Relaxed structures: Im-3m W(111) on Pnma ZrPtGe(001)

3 cells of W(111) on 2 of ZrPtGe(001), with [11-2] along [1-10]; the film is strained by +2.8% and −0.4% in the plane and −0.7% along its normal. The learned potential PET-MAD placed the film on the substrate, for up to three pairs of terminations. DFT then relaxed up to 6 Å on each side of the interface, with the rest of the substrate held and the rest of the film rigid, and the same atoms of each slab alone.

The interface (Ge12Pt12W39Zr12), relaxed in r2SCAN+rVV10:
75
Lattice="3.9774 6.6766 0 -3.9774 6.6766 0 0 0 35.84" pbc="T T F"
Ge -2.985 8.29 6.694
Ge 0.993 8.29 6.694
Zr -1 3.359 7.347
Zr -1 10.036 7.347
Zr -0.997 6.937 8.135
Zr 2.98 6.937 8.135
Ge -2.986 5.024 8.429
Ge 0.991 5.024 8.429
Pt 0.995 2.379 9.21
Pt 0.995 9.056 9.21
Pt -0.994 4.326 10.067
Pt -0.994 11.002 10.067
Ge -0.994 1.68 10.536
Ge -0.994 8.357 10.536
Zr -2.984 6.441 10.941
Zr 0.993 6.441 10.941
Zr 0.994 3.157 12.027
Zr 0.994 9.834 12.027
Ge -0.846 11.727 12.544
Ge -1.074 5.07 12.551
Pt -1.047 7.631 12.845
Pt 3.082 7.641 12.931
Pt 1.074 5.502 13.78
Ge 0.974 8.149 14.121
Pt -2.968 5.579 14.343
Ge -2.905 8.154 14.421
Zr -1.074 3.44 14.902
Zr -1.056 10.114 14.947
Zr 2.968 6.92 15.889
Ge 0.55 5.341 16.157
Pt 0.457 7.926 16.438
Pt 0.897 2.494 16.763
Ge 0.822 11.23 16.752
Zr -1.736 6.869 17.311
Pt 2.389 4.751 17.687
Pt 2.315 9.202 17.741
W -0.282 4.658 18.535
W -0.36 9.17 18.605
W 3.709 6.955 18.67
W 1.043 6.941 19.358
W 1.024 11.358 19.443
W 1.045 2.507 19.459
W -1.619 6.928 20.32
W 2.329 4.73 20.402
W 2.353 9.152 20.409
W -0.299 4.717 21.222
W -0.308 9.148 21.231
W 3.683 6.942 21.252
W 1.014 6.932 22.141
W 1.011 11.382 22.149
W 1.02 2.487 22.172
W -1.634 6.927 23.033
W 2.345 4.708 23.053
W 2.339 9.161 23.051
W -0.316 4.708 23.957
W 3.661 6.933 23.957
W -0.316 9.159 23.957
W 1.007 2.481 24.871
W 1.007 6.932 24.871
W 1.007 11.383 24.871
W 2.331 4.706 25.766
W -1.647 6.931 25.766
W 2.331 9.157 25.766
W -0.321 4.705 26.698
W 3.657 6.93 26.698
W -0.321 9.155 26.698
W 1.002 2.479 27.603
W 1.002 6.93 27.603
W 1.002 11.381 27.603
W 2.329 4.701 28.419
W -1.648 6.926 28.419
W 2.329 9.152 28.419
W -0.311 4.703 29.197
W 3.667 6.928 29.197
W -0.311 9.154 29.197

The strained slab of Im-3m W(111) alone (W39), relaxed in r2SCAN+rVV10:
39
Lattice="3.9774 6.6766 0 -3.9774 6.6766 0 0 0 24" pbc="T T F"
W -0.27 4.641 6.831
W 3.709 6.869 6.829
W -0.269 9.092 6.828
W 1.064 2.417 7.541
W 1.063 6.867 7.54
W 1.063 11.319 7.54
W 2.398 4.641 8.243
W -1.581 6.868 8.243
W 2.395 9.092 8.242
W -0.255 4.642 9.29
W 3.723 6.868 9.289
W -0.255 9.093 9.288
W 1.069 2.416 10.155
W 1.069 6.867 10.154
W 1.069 11.318 10.154
W 2.387 4.642 11.067
W -1.59 6.867 11.067
W 2.388 9.093 11.068
W -0.271 4.642 11.993
W 3.706 6.868 11.993
W -0.271 9.093 11.993
W 1.052 2.415 12.907
W 1.052 6.866 12.907
W 1.052 11.317 12.907
W 2.375 4.64 13.803
W -1.602 6.866 13.803
W 2.375 9.091 13.803
W -0.276 4.639 14.734
W 3.702 6.865 14.734
W -0.276 9.09 14.734
W 1.047 2.413 15.639
W 1.047 6.864 15.639
W 1.047 11.315 15.639
W 2.374 4.635 16.455
W -1.603 6.861 16.455
W 2.374 9.086 16.455
W -0.266 4.637 17.234
W 3.711 6.863 17.234
W -0.266 9.088 17.234

The interface (Ge12Pt12W39Zr12), relaxed in r2SCAN+rVV10:
75
Lattice="3.9774 6.6766 0 -3.9774 6.6766 0 0 0 35.84" pbc="T T F"
Ge 0.989 1.685 6.888
Pt -2.983 5.768 6.885
Pt 0.994 5.768 6.885
Ge 0.989 8.362 6.888
Zr -0.999 3.507 7.548
Zr -0.999 10.183 7.548
Zr -0.999 6.96 8.441
Zr 2.979 6.96 8.441
Ge 0.992 4.923 9.143
Ge 0.992 11.599 9.143
Pt 0.994 2.353 9.472
Pt 0.994 9.03 9.472
Pt -0.994 4.282 10.478
Pt -0.994 10.959 10.478
Ge -0.995 1.703 10.898
Ge -0.995 8.379 10.898
Zr -2.984 6.505 11.38
Zr 0.993 6.505 11.38
Zr 1.003 9.855 12.39
Zr 0.974 3.132 12.46
Ge -1.01 5.048 12.924
Ge 2.987 5.031 12.873
Pt 3.01 7.632 13.309
Pt -1.038 7.685 13.302
Pt 1.012 5.694 14.328
Pt -3.012 5.664 14.374
Ge 1.03 8.352 14.632
Ge 0.939 1.581 14.846
Zr -1.121 10.195 15.246
Zr -0.949 3.521 15.329
Zr -0.89 6.848 16.002
Zr 2.882 6.73 16.256
Ge 0.958 11.564 16.832
Ge 0.91 4.871 16.949
Pt 0.945 9.068 16.982
Pt -2.686 8.307 17.429
W -1.103 10.47 18.32
W -1.135 5.815 18.494
W 2.807 8.198 18.56
W 0.085 8.093 19.233
W 0.16 12.671 19.182
W 0.22 3.68 19.282
W 1.491 5.933 20.108
W 1.439 10.356 20.074
W -2.45 8.141 20.16
W -1.138 10.382 20.988
W -1.174 5.897 21.055
W 2.809 8.139 21.071
W 0.175 3.685 21.942
W 0.145 8.14 21.937
W 0.166 12.588 21.93
W 1.482 5.913 22.814
W -2.493 8.143 22.842
W 1.478 10.362 22.813
W -1.176 5.912 23.739
W 2.801 8.138 23.739
W -1.176 10.364 23.739
W 0.147 3.686 24.653
W 0.147 8.137 24.653
W 0.147 12.588 24.653
W 1.47 5.911 25.549
W -2.507 8.136 25.549
W 1.47 10.362 25.549
W -1.181 5.909 26.48
W 2.797 8.135 26.48
W -1.181 10.36 26.48
W 0.142 3.683 27.385
W 0.142 8.134 27.385
W 0.142 12.585 27.385
W 1.469 5.905 28.201
W -2.508 8.131 28.201
W 1.469 10.357 28.201
W -1.171 5.908 28.98
W 2.806 8.133 28.98
W -1.171 10.359 28.98

The interface (Ge12Pt12W39Zr12), relaxed in r2SCAN+rVV10:
75
Lattice="3.9774 6.6766 0 -3.9774 6.6766 0 0 0 35.84" pbc="T T F"
Pt -0.994 7.341 6.703
Pt 2.984 7.341 6.703
Ge 0.994 1.848 7.309
Ge 0.994 8.525 7.309
Pt -2.982 5.584 7.506
Pt 0.995 5.584 7.506
Zr -0.993 3.595 8.089
Zr -0.993 10.271 8.089
Zr -0.996 6.786 9.242
Zr 2.981 6.786 9.242
Ge 0.995 4.817 9.813
Ge 0.995 11.493 9.813
Pt 0.998 2.219 9.947
Pt 0.998 8.895 9.947
Pt -0.992 4.268 11.144
Pt -0.992 10.945 11.144
Ge -0.993 1.726 11.531
Ge -0.993 8.402 11.531
Zr -2.968 6.492 11.981
Zr 0.949 6.507 12.07
Zr 1.019 9.735 13.032
Zr 0.981 3.07 13.16
Ge 2.866 5.075 13.505
Ge -0.969 5.044 13.582
Pt 3.075 7.735 13.929
Pt -1.19 7.743 14.054
Pt -3.041 5.603 14.746
Ge 0.992 7.654 15.228
Pt 0.927 5.074 15.261
Zr -0.358 10.149 15.643
Ge -3.184 7.894 15.754
Zr -1.459 2.718 16.617
Ge 1.324 3.493 17.072
Ge -2.339 5.215 17.064
Zr 2.738 6.082 17.239
Zr -0.862 7.768 17.325
W 0.213 1.397 18.513
W 0.061 5.516 18.492
W 0.105 10.232 18.534
W 1.483 7.991 19.376
W 1.52 3.518 19.535
W -2.537 5.789 19.474
W -1.226 3.508 20.309
W 2.783 5.791 20.306
W -1.144 7.956 20.317
W 0.149 1.31 21.232
W 0.141 5.744 21.199
W 0.152 10.209 21.211
W -2.522 5.754 22.142
W 1.461 7.976 22.106
W 1.465 3.531 22.153
W -1.19 3.525 23.008
W 2.786 5.758 23.008
W -1.182 7.975 23.01
W 0.13 1.301 23.922
W 0.13 5.752 23.922
W 0.13 10.203 23.922
W 1.454 3.526 24.837
W -2.524 5.751 24.837
W 1.454 7.977 24.837
W -1.2 3.525 25.732
W 2.777 5.75 25.732
W -1.2 7.976 25.732
W 0.126 1.298 26.663
W 0.126 5.749 26.663
W 0.126 10.2 26.663
W 1.449 3.523 27.569
W -2.529 5.749 27.569
W 1.449 7.974 27.569
W -1.202 3.52 28.385
W 2.776 5.745 28.385
W -1.202 7.971 28.385
W 0.135 1.296 29.163
W 0.135 5.747 29.163
W 0.135 10.199 29.163
